Relaxed structures from a DFT study of these cases:
- interstitial B in TiN (Fm-3m)
- a neutral N vacancy in TiN (Fm-3m)
- B trapped at a vacancy of N in TiN (Fm-3m)
- a neutral Ti vacancy in TiN (Fm-3m)
- B trapped at a vacancy of Ti in TiN (Fm-3m)
- B migration by the interstitial mechanism in TiN (Fm-3m)

They can include metastable forms, forms that only their symmetry keeps from distorting, and reference structures, such as a clean host or a free molecule. Many lattices were held, and may come from another functional. Learned potentials proposed many of the starting structures, and made any amorphous part.

A supercell (1 B, 64 N and 64 Ti atoms), relaxed in r2SCAN:
129
Lattice="0 8.4819 8.4819 8.4819 0 8.4819 8.4819 8.4819 0" pbc="T T T"
Ti 8.484 8.484 0.01
N 4.274 4.275 2.087
N 6.37 6.371 2.111
Ti 8.488 6.37 2.118
N 8.483 8.484 2.132
N 2.211 2.211 2.31
B 2.962 2.962 3.402
N 4.051 2.208 4.152
N 2.208 4.051 4.152
N 6.408 4.248 4.241
Ti 8.469 4.23 4.24
N 8.481 6.333 4.246
N 4.248 6.409 4.241
Ti 6.369 6.37 4.231
Ti 4.229 8.47 4.24
N 6.332 8.481 4.247
Ti 4.392 4.392 4.287
Ti 8.42 8.421 4.252
N 10.569 8.377 4.274
N 8.376 10.569 4.274
Ti 10.31 10.311 4.531
Ti 6.352 0.004 6.357
N 6.348 2.122 6.354
Ti 8.468 2.118 6.377
N 4.242 4.243 6.361
Ti 6.362 4.237 6.37
N 8.48 4.232 6.363
N 2.121 6.348 6.354
Ti 8.47 6.346 6.372
N 10.597 6.335 6.364
Ti 0.003 6.352 6.357
Ti 4.237 6.362 6.37
N 6.36 6.36 6.368
Ti 10.595 8.419 6.423
Ti 2.117 8.468 6.377
N 4.231 8.481 6.363
Ti 6.345 8.471 6.372
N 8.457 8.458 6.385
N 12.713 8.482 6.361
N 6.334 10.598 6.364
Ti 8.418 10.595 6.423
Ti 12.723 10.602 6.378
N 8.482 12.713 6.361
Ti 10.601 12.723 6.378
N 10.569 10.57 6.465
N 10.601 4.247 8.436
N 4.246 10.601 8.436
Ti 6.369 2.122 8.473
N 8.489 2.122 8.495
Ti 4.235 4.235 8.466
N 6.357 4.24 8.486
Ti 8.474 4.24 8.481
Ti 2.122 6.37 8.473
N 4.24 6.358 8.486
Ti 6.353 6.354 8.488
N 8.474 6.36 8.484
Ti 10.608 6.369 8.474
N 12.73 6.371 8.473
Ti 14.848 6.367 8.48
N 2.122 8.49 8.495
Ti 4.24 8.475 8.481
N 6.36 8.475 8.483
Ti 8.472 8.472 8.497
N 10.599 8.48 8.508
Ti 12.726 8.492 8.479
N 14.845 8.486 8.479
Ti 6.368 10.608 8.474
N 8.479 10.6 8.508
Ti 10.599 10.6 8.488
N 12.725 10.602 8.486
N 6.371 12.731 8.473
Ti 8.492 12.727 8.479
N 10.602 12.726 8.486
N 8.485 14.846 8.479
Ti 10.555 4.394 10.454
Ti 4.393 10.556 10.454
Ti 6.371 4.239 10.608
N 8.48 4.242 10.6
Ti 4.239 6.371 10.608
N 6.358 6.358 10.602
Ti 8.472 6.366 10.607
N 10.603 6.409 10.597
Ti 12.74 6.377 10.586
N 4.242 8.48 10.6
Ti 6.365 8.473 10.607
N 8.48 8.48 10.613
Ti 10.598 8.474 10.609
N 12.727 8.493 10.599
Ti 14.851 8.489 10.6
N 6.409 10.604 10.598
Ti 8.473 10.599 10.609
N 10.601 10.602 10.613
Ti 12.716 10.607 10.609
N 14.838 10.603 10.6
Ti 16.947 10.6 10.601
Ti 6.377 12.741 10.586
N 8.493 12.728 10.599
Ti 10.606 12.716 10.609
N 12.728 12.729 10.597
N 10.603 14.839 10.6
Ti 10.599 16.948 10.601
N 8.489 6.348 12.722
Ti 6.364 6.365 12.722
Ti 10.602 6.369 12.726
N 6.348 8.489 12.722
Ti 8.472 8.473 12.725
N 10.592 8.475 12.733
Ti 6.369 10.603 12.726
N 8.475 10.593 12.733
Ti 10.598 10.599 12.723
N 12.711 10.601 12.724
Ti 14.836 10.604 12.727
N 10.6 12.711 12.724
Ti 12.719 12.72 12.722
N 14.84 12.725 12.721
Ti 16.947 12.721 12.723
Ti 10.603 14.837 12.727
N 12.724 14.84 12.721
Ti 12.72 16.947 12.723
N 8.477 8.478 14.848
N 12.724 12.725 14.835
Ti 14.844 12.728 14.833
Ti 12.727 14.844 14.833
N 14.847 14.848 14.841
N 10.592 10.592 14.85
Ti 12.715 10.606 14.852
Ti 10.605 12.716 14.852
Ti 10.6 10.6 16.961
Ti 12.737 12.738 16.951

A supercell (1 B, 64 N and 64 Ti atoms), relaxed in r2SCAN:
129
Lattice="0 8.4819 8.4819 8.4819 0 8.4819 8.4819 8.4819 0" pbc="T T T"
Ti 0.003 0.005 0.004
Ti 6.356 6.357 0.005
N 6.356 6.357 2.122
Ti 8.474 6.371 2.12
Ti 6.369 8.475 2.119
N 8.486 8.488 2.123
N 4.109 4.111 2.247
N 2.25 2.252 2.251
B 3.179 3.181 3.18
N 4.11 2.248 4.111
N 2.246 4.111 4.11
Ti 8.467 4.233 4.233
Ti 6.38 6.381 4.238
N 8.489 6.354 4.241
Ti 10.61 6.372 4.24
N 6.353 8.49 4.241
Ti 8.463 8.465 4.243
Ti 6.37 10.612 4.24
N 6.417 4.253 4.252
N 4.252 6.418 4.253
N 10.59 8.425 4.251
N 8.424 10.591 4.251
Ti 4.426 4.427 4.427
Ti 10.417 10.418 4.428
Ti 6.356 0.005 6.358
N 6.356 2.122 6.357
Ti 8.474 2.12 6.37
Ti 6.38 4.239 6.381
N 8.489 4.242 6.354
Ti 10.61 4.24 6.371
N 4.251 4.253 6.418
Ti 0.004 6.358 6.357
N 2.121 6.357 6.357
Ti 4.237 6.381 6.381
N 6.37 6.372 6.371
Ti 8.481 6.361 6.36
N 10.6 6.355 6.355
Ti 2.119 8.475 6.37
N 4.24 8.49 6.354
Ti 6.359 8.482 6.36
N 8.471 8.472 6.372
Ti 10.602 8.46 6.382
N 12.721 8.487 6.358
Ti 4.239 10.611 6.371
N 6.354 10.601 6.355
Ti 8.459 10.603 6.382
N 10.592 10.593 6.42
Ti 12.727 10.602 6.371
N 8.486 12.722 6.357
Ti 10.601 12.729 6.372
N 10.59 4.251 8.425
N 4.25 10.591 8.425
Ti 6.369 2.12 8.475
N 8.486 2.123 8.487
N 6.353 4.242 8.49
Ti 8.463 4.243 8.464
Ti 2.119 6.37 8.475
N 4.24 6.354 8.49
Ti 6.359 6.36 8.482
N 8.471 6.372 8.472
Ti 10.602 6.382 8.46
N 12.721 6.358 8.487
N 2.122 8.488 8.487
Ti 4.242 8.465 8.464
N 6.371 8.472 8.472
Ti 8.482 8.484 8.483
N 10.604 8.489 8.489
Ti 12.723 8.481 8.48
N 14.844 8.481 8.48
Ti 6.381 10.604 8.46
N 8.488 10.606 8.489
Ti 10.604 10.605 8.474
N 12.728 10.598 8.483
N 6.356 12.722 8.487
Ti 8.48 12.724 8.481
N 10.596 12.73 8.483
Ti 12.714 12.715 8.468
N 8.479 14.845 8.48
Ti 10.416 4.429 10.417
Ti 4.428 10.418 10.418
Ti 6.37 4.241 10.611
N 8.424 4.251 10.591
Ti 4.239 6.372 10.611
N 6.354 6.355 10.601
Ti 8.459 6.383 10.603
N 10.591 6.421 10.592
Ti 12.727 6.373 10.602
N 4.25 8.425 10.591
Ti 6.381 8.46 10.603
N 8.488 8.489 10.605
Ti 10.604 8.475 10.605
N 12.728 8.484 10.597
N 6.419 10.593 10.592
Ti 8.474 10.605 10.605
N 10.602 10.603 10.602
Ti 12.715 10.607 10.607
N 14.841 10.598 10.598
Ti 16.956 10.599 10.599
Ti 6.371 12.729 10.602
N 8.482 12.73 10.597
Ti 10.606 12.717 10.607
N 12.722 12.723 10.602
N 10.597 14.843 10.598
Ti 10.598 16.957 10.599
N 8.486 6.358 12.722
Ti 10.601 6.372 12.728
N 6.357 8.487 12.722
Ti 8.479 8.482 12.724
N 10.596 8.484 12.729
Ti 12.714 8.469 12.715
Ti 6.371 10.602 12.728
N 8.482 10.598 12.729
Ti 10.606 10.608 12.716
N 12.722 10.602 12.723
N 10.601 12.724 12.723
Ti 12.72 12.722 12.722
N 14.843 12.727 12.726
Ti 16.956 12.723 12.722
N 12.725 14.845 12.726
Ti 14.843 14.844 12.727
Ti 12.722 16.958 12.723
N 8.479 8.481 14.845
N 10.597 10.598 14.842
N 12.725 12.727 14.844
Ti 14.843 12.727 14.844
Ti 12.726 14.844 14.843
N 14.846 14.847 14.847
Ti 10.598 10.599 16.957
Ti 12.721 12.722 16.957

A supercell (1 B, 64 N and 64 Ti atoms), relaxed in r2SCAN:
129
Lattice="0 8.4819 8.4819 8.4819 0 8.4819 8.4819 8.4819 0" pbc="T T T"
N 4.385 4.385 1.995
B 2.118 2.117 2.118
N 6.375 6.375 2.113
Ti 8.487 6.371 2.125
Ti 6.371 8.486 2.125
N 8.475 8.474 2.127
N 2.928 2.929 2.929
Ti 4.088 4.087 4.089
N 6.321 4.229 4.229
N 4.229 6.32 4.229
Ti 6.337 6.336 4.235
N 8.472 6.351 4.239
Ti 10.601 6.364 4.245
N 6.351 8.472 4.239
Ti 6.364 10.6 4.244
Ti 8.455 8.454 4.257
N 10.6 8.454 4.267
N 8.454 10.6 4.266
N 4.386 1.994 4.386
N 1.994 4.385 4.386
Ti 10.512 10.512 4.377
N 4.229 4.228 6.321
Ti 6.337 4.235 6.337
Ti 4.236 6.336 6.336
N 6.375 2.112 6.375
Ti 8.487 2.124 6.372
N 8.472 4.239 6.351
Ti 10.601 4.244 6.365
N 2.113 6.374 6.375
N 6.356 6.356 6.357
Ti 8.469 6.351 6.351
N 10.597 6.356 6.357
Ti 2.125 8.486 6.372
N 4.239 8.471 6.352
Ti 6.351 8.469 6.352
N 8.477 8.476 6.366
Ti 10.614 8.461 6.389
N 12.729 8.47 6.379
Ti 4.245 10.6 6.364
N 6.356 10.597 6.357
Ti 8.461 10.613 6.389
N 10.59 10.589 6.412
Ti 12.738 10.598 6.402
N 8.47 12.728 6.379
Ti 10.599 12.737 6.402
Ti 6.371 2.124 8.487
N 8.475 2.126 8.474
N 6.351 4.239 8.472
Ti 8.455 4.256 8.455
N 10.601 4.266 8.455
Ti 2.125 6.371 8.487
N 4.239 6.351 8.472
Ti 6.351 6.351 8.47
N 8.477 6.365 8.477
Ti 10.614 6.388 8.462
N 12.729 6.378 8.47
N 2.127 8.474 8.475
Ti 4.256 8.454 8.455
N 6.366 8.476 8.477
Ti 8.469 8.468 8.469
N 10.601 8.489 8.489
Ti 12.734 8.482 8.482
N 14.848 8.486 8.486
N 4.266 10.6 8.456
Ti 6.388 10.614 8.463
N 8.489 10.6 8.489
Ti 10.594 10.594 8.498
N 12.725 10.603 8.494
N 6.379 12.729 8.47
Ti 8.483 12.734 8.482
N 10.603 12.725 8.494
Ti 12.725 12.725 8.505
N 8.486 14.847 8.486
Ti 10.512 4.377 10.513
Ti 4.377 10.512 10.514
Ti 6.364 4.244 10.6
N 8.454 4.266 10.599
Ti 4.245 6.364 10.601
N 6.357 6.356 10.598
Ti 8.462 6.389 10.614
N 10.59 6.412 10.59
Ti 12.738 6.402 10.6
N 4.266 8.454 10.6
Ti 6.388 8.461 10.614
N 8.489 8.489 10.601
Ti 10.594 8.497 10.594
N 12.725 8.493 10.603
N 6.412 10.589 10.59
Ti 8.497 10.594 10.594
N 10.612 10.611 10.612
Ti 12.72 10.596 10.597
N 14.819 10.608 10.608
Ti 16.916 10.589 10.589
Ti 6.402 12.737 10.599
N 8.494 12.725 10.604
Ti 10.597 12.719 10.597
N 12.723 12.722 10.607
N 10.608 14.818 10.608
Ti 10.589 16.916 10.59
N 8.47 6.378 12.729
Ti 10.599 6.401 12.737
N 6.379 8.47 12.729
Ti 8.483 8.482 12.735
N 10.604 8.493 12.725
Ti 12.725 8.505 12.726
Ti 6.403 10.599 12.737
N 8.494 10.603 12.725
Ti 10.597 10.597 12.719
N 12.723 10.606 12.723
Ti 8.506 12.725 12.726
N 10.607 12.722 12.723
Ti 12.718 12.717 12.718
N 14.835 12.721 12.721
N 12.721 14.834 12.722
Ti 14.838 14.837 12.731
Ti 16.953 12.749 12.75
Ti 12.75 16.953 12.751
N 8.486 8.486 14.848
N 10.608 10.608 14.819
N 12.721 12.721 14.835
Ti 14.837 12.731 14.838
Ti 12.732 14.837 14.837
N 14.845 14.845 14.845
Ti 16.959 14.846 14.847
Ti 14.846 16.958 14.847
Ti 10.59 10.589 16.916
Ti 12.749 12.749 16.954
Ti 14.846 14.846 16.96
Ti 16.96 16.958 16.959

A supercell (1 B, 63 N and 64 Ti atoms), relaxed in r2SCAN:
128
Lattice="0 8.4819 8.4819 8.4819 0 8.4819 8.4819 8.4819 0" pbc="T T T"
Ti 6.361 6.362 0.002
B 2.121 2.12 2.121
N 4.25 4.25 2.12
N 6.361 6.361 2.121
N 8.471 8.472 2.12
Ti 4.247 4.247 4.247
N 6.362 4.239 4.24
Ti 8.476 4.245 4.246
N 4.239 6.361 4.24
Ti 6.361 6.361 4.239
N 8.481 6.361 4.241
Ti 4.245 8.476 4.246
N 6.361 8.481 4.241
Ti 8.475 8.475 4.248
Ti 10.603 10.603 4.246
N 4.251 2.12 4.251
N 2.12 4.25 4.251
N 10.602 8.472 4.251
N 8.472 10.602 4.252
Ti 6.361 0.001 6.362
N 6.361 2.12 6.362
N 4.239 4.239 6.362
Ti 6.361 4.239 6.362
N 8.481 4.24 6.361
Ti 0.001 6.361 6.361
N 2.12 6.361 6.362
Ti 4.239 6.361 6.362
N 6.361 6.361 6.362
Ti 8.483 6.36 6.361
N 10.602 6.361 6.362
Ti 12.721 6.361 6.362
N 4.24 8.481 6.361
Ti 6.361 8.483 6.361
N 8.482 8.482 6.362
Ti 10.603 8.482 6.366
N 12.723 8.482 6.362
N 6.361 10.602 6.362
Ti 8.482 10.603 6.366
N 10.602 10.602 6.379
Ti 12.721 10.601 6.365
Ti 6.361 12.721 6.362
N 8.482 12.723 6.362
Ti 10.601 12.721 6.365
N 8.471 2.12 8.472
Ti 4.245 4.245 8.477
N 6.36 4.24 8.482
Ti 8.475 4.247 8.475
N 10.602 4.25 8.473
N 4.24 6.36 8.482
Ti 6.361 6.361 8.484
N 8.482 6.361 8.483
Ti 10.602 6.366 8.483
N 12.723 6.361 8.483
N 2.119 8.471 8.473
Ti 4.247 8.474 8.475
N 6.361 8.482 8.483
Ti 8.476 8.476 8.477
N 10.602 8.483 8.484
Ti 12.727 8.477 8.477
N 14.842 8.483 8.483
N 4.25 10.602 8.472
Ti 6.366 10.602 8.483
N 8.483 10.602 8.484
Ti 10.601 10.601 8.496
N 12.722 10.602 8.483
Ti 14.84 10.602 8.484
N 6.362 12.723 8.483
Ti 8.476 12.727 8.477
N 10.602 12.722 8.483
N 8.482 14.842 8.483
Ti 10.602 14.84 8.483
Ti 10.603 4.246 10.602
N 8.472 4.25 10.602
N 6.361 6.361 10.603
Ti 8.482 6.365 10.604
N 10.602 6.378 10.602
Ti 12.721 6.364 10.602
N 4.25 8.471 10.603
Ti 6.365 8.482 10.603
N 8.483 8.483 10.603
Ti 10.601 8.495 10.602
N 12.722 8.482 10.603
Ti 14.84 8.483 10.603
Ti 4.246 10.602 10.603
N 6.378 10.602 10.602
Ti 8.495 10.601 10.602
N 10.602 10.602 10.603
Ti 12.708 10.602 10.603
N 14.826 10.602 10.603
Ti 16.958 10.602 10.603
Ti 6.364 12.721 10.601
N 8.482 12.721 10.603
Ti 10.603 12.709 10.603
N 12.721 12.721 10.602
Ti 14.838 12.722 10.602
Ti 8.483 14.84 10.604
N 10.602 14.825 10.603
Ti 12.721 14.838 10.602
Ti 10.602 16.958 10.603
Ti 6.361 6.362 12.721
N 8.482 6.361 12.723
Ti 10.601 6.364 12.722
N 6.362 8.482 12.723
Ti 8.476 8.477 12.728
N 10.602 8.482 12.722
Ti 6.364 10.601 12.722
N 8.482 10.602 12.722
Ti 10.603 10.603 12.71
N 12.721 10.602 12.721
Ti 14.837 10.601 12.722
N 10.601 12.721 12.722
Ti 12.727 12.727 12.729
N 14.843 12.722 12.722
Ti 16.956 12.729 12.73
Ti 10.601 14.838 12.722
N 12.722 14.843 12.722
Ti 12.729 16.956 12.73
N 8.482 8.482 14.843
Ti 10.602 8.482 14.84
Ti 8.483 10.603 14.84
N 10.602 10.602 14.826
Ti 12.721 10.601 14.839
Ti 10.601 12.722 14.839
N 12.722 12.722 14.843
N 14.843 14.843 14.844
Ti 10.602 10.601 16.959
Ti 12.73 12.729 16.957
Ti 16.957 16.958 16.958

A supercell (1 B, 64 N and 63 Ti atoms), relaxed in r2SCAN:
128
Lattice="0 8.4819 8.4819 8.4819 0 8.4819 8.4819 8.4819 0" pbc="T T T"
N 8.433 8.527 1.872
N 2.114 2.121 2.122
Ti 4.229 2.116 2.116
N 4.242 4.239 2.12
Ti 6.365 4.248 2.119
Ti 4.24 6.358 2.117
N 6.359 6.365 2.121
Ti 0.003 2.203 2.204
Ti 6.278 8.473 2.203
N 4.242 2.119 4.239
Ti 6.365 2.118 4.249
N 2.118 4.242 4.243
Ti 4.234 4.242 4.243
N 6.361 4.239 4.239
Ti 8.485 4.246 4.247
N 4.238 6.361 4.243
Ti 6.366 6.358 4.239
N 8.479 6.373 4.217
Ti 10.589 6.372 4.234
Ti 4.239 8.48 4.243
N 10.588 8.483 4.216
Ti 10.605 10.594 4.239
N 6.359 8.485 4.258
Ti 8.478 8.487 4.261
Ti 12.712 8.479 4.25
N 8.478 10.603 4.259
Ti 6.368 8.474 6.339
N 8.489 8.474 6.347
Ti 8.485 10.593 6.338
N 6.359 2.12 6.366
N 4.238 4.242 6.361
Ti 6.367 4.238 6.359
N 8.479 4.216 6.374
Ti 10.588 4.233 6.372
Ti 0.007 6.409 6.41
N 2.12 6.358 6.359
Ti 4.241 6.366 6.367
N 6.363 6.356 6.357
Ti 8.483 6.351 6.353
N 10.607 6.354 6.355
Ti 12.726 6.371 6.372
Ti 2.071 8.472 6.408
N 4.234 8.482 6.365
Ti 10.61 8.478 6.353
N 12.746 8.483 6.374
Ti 4.228 10.592 6.37
N 6.355 10.606 6.366
N 10.604 10.602 6.357
Ti 12.722 10.599 6.359
Ti 6.37 12.736 6.37
N 8.482 12.727 6.365
Ti 10.594 12.724 6.37
N 8.434 1.871 8.527
Ti 6.277 2.202 8.474
Ti 4.239 4.242 8.481
N 10.588 4.215 8.484
Ti 12.712 4.249 8.48
N 6.359 4.257 8.486
Ti 8.478 4.26 8.489
Ti 6.368 6.339 8.475
N 8.489 6.347 8.475
Ti 2.072 6.408 8.473
N 4.234 6.364 8.482
Ti 10.611 6.353 8.479
N 12.746 6.373 8.483
N 2.204 8.474 8.475
Ti 4.295 8.478 8.479
N 6.385 8.473 8.474
Ti 8.472 8.486 8.487
N 10.615 8.473 8.474
Ti 12.702 8.484 8.485
N 15.089 8.529 8.53
Ti 2.139 10.542 8.48
N 4.243 10.598 8.483
Ti 6.354 10.608 8.479
N 8.489 10.576 8.475
Ti 10.624 10.594 8.48
N 12.704 10.603 8.485
N 6.364 12.719 8.485
Ti 8.483 12.667 8.482
N 10.598 12.727 8.48
Ti 6.417 14.824 8.48
N 8.487 14.758 8.473
B 16.421 9.023 9.024
Ti 2.139 8.479 10.543
Ti 8.483 14.826 10.545
Ti 10.604 4.238 10.595
N 8.478 4.258 10.604
Ti 8.485 6.337 10.593
Ti 4.229 6.368 10.592
N 6.355 6.365 10.607
N 10.604 6.356 10.602
N 4.242 8.482 10.599
Ti 6.354 8.478 10.609
N 8.49 8.474 10.577
Ti 10.624 8.479 10.595
N 12.704 8.484 10.603
N 6.359 10.603 10.604
Ti 8.484 10.608 10.609
N 10.598 10.604 10.604
Ti 12.713 10.615 10.616
N 14.822 10.622 10.623
N 8.478 12.72 10.598
Ti 10.591 12.731 10.594
N 12.713 12.731 10.607
Ti 14.827 12.736 10.616
N 10.595 14.85 10.595
Ti 6.37 6.369 12.737
N 8.482 6.364 12.728
Ti 10.594 6.37 12.724
N 6.364 8.484 12.72
Ti 8.483 8.481 12.668
N 10.598 8.479 12.727
N 8.478 10.597 12.721
Ti 10.591 10.593 12.732
N 12.713 10.606 12.732
Ti 14.827 10.615 12.736
N 10.595 12.724 12.725
Ti 12.712 12.735 12.736
N 14.836 12.73 12.731
Ti 16.961 12.723 12.723
N 12.72 14.848 12.723
Ti 6.417 8.479 14.824
N 8.488 8.471 14.759
Ti 8.483 10.544 14.827
N 12.72 12.723 14.849
N 10.595 10.594 14.851
N 14.849 14.85 14.85
